Relaxed crystal structures

Ca2La3N4 (C2/m), relaxed in r2SCAN:
{"group": "C2/m", "cell": {"a": 12.447, "b": 3.724, "c": 9.119, "beta": 122.15}, "sites": [["Ca", "4i", 0.3792, 0, 0.6132], ["La", "2a", 0, 0, 0], ["La", "4i", 0.1988, 0, 0.8004], ["N", "4i", 0.2059, 0, 0.3005], ["N", "4i", 0.3915, 0, 0.0873]]}

Ca3In2N3 (I4/mmm), relaxed in r2SCAN:
{"group": "I4/mmm", "cell": {"a": 3.572, "c": 22.152}, "sites": [["Ca", "2a", 0, 0, 0], ["Ca", "4e", 0, 0, 0.394], ["In", "4e", 0, 0, 0.211], ["N", "2b", 0, 0, 0.5], ["N", "4e", 0, 0, 0.119]]}

TlCaN (P4/nmm), relaxed in r2SCAN:
{"group": "P4/nmm", "origin": 2, "cell": {"a": 3.689, "c": 8.464}, "sites": [["Ca", "2c", 0.25, 0.25, 0.629], ["Tl", "2c", 0.25, 0.25, 0.0979], ["N", "2c", 0.25, 0.25, 0.3529]]}

NaSnN (P4/nmm), relaxed in r2SCAN:
{"group": "P4/nmm", "origin": 2, "cell": {"a": 3.758, "c": 8.356}, "sites": [["Na", "2c", 0.25, 0.25, 0.617], ["Sn", "2c", 0.25, 0.25, 0.1017], ["N", "2c", 0.25, 0.25, 0.3311]]}

CaInN (P63mc), relaxed in r2SCAN:
{"group": "P6_3mc", "cell": {"a": 3.483, "c": 10.578}, "sites": [["In", "2a", 0, 0, 0], ["N", "2b", "1/3", "2/3", 0.8805], ["Ca", "2b", "1/3", "2/3", 0.2608]]}

CaInN (Pmma), relaxed in r2SCAN:
{"group": "Pmma", "cell": {"a": 6.038, "b": 3.388, "c": 5.714}, "sites": [["Ca", "2e", 0.25, 0, 0.1789], ["In", "2f", 0.25, 0.5, 0.7238], ["N", "2b", 0, 0.5, 0]]}
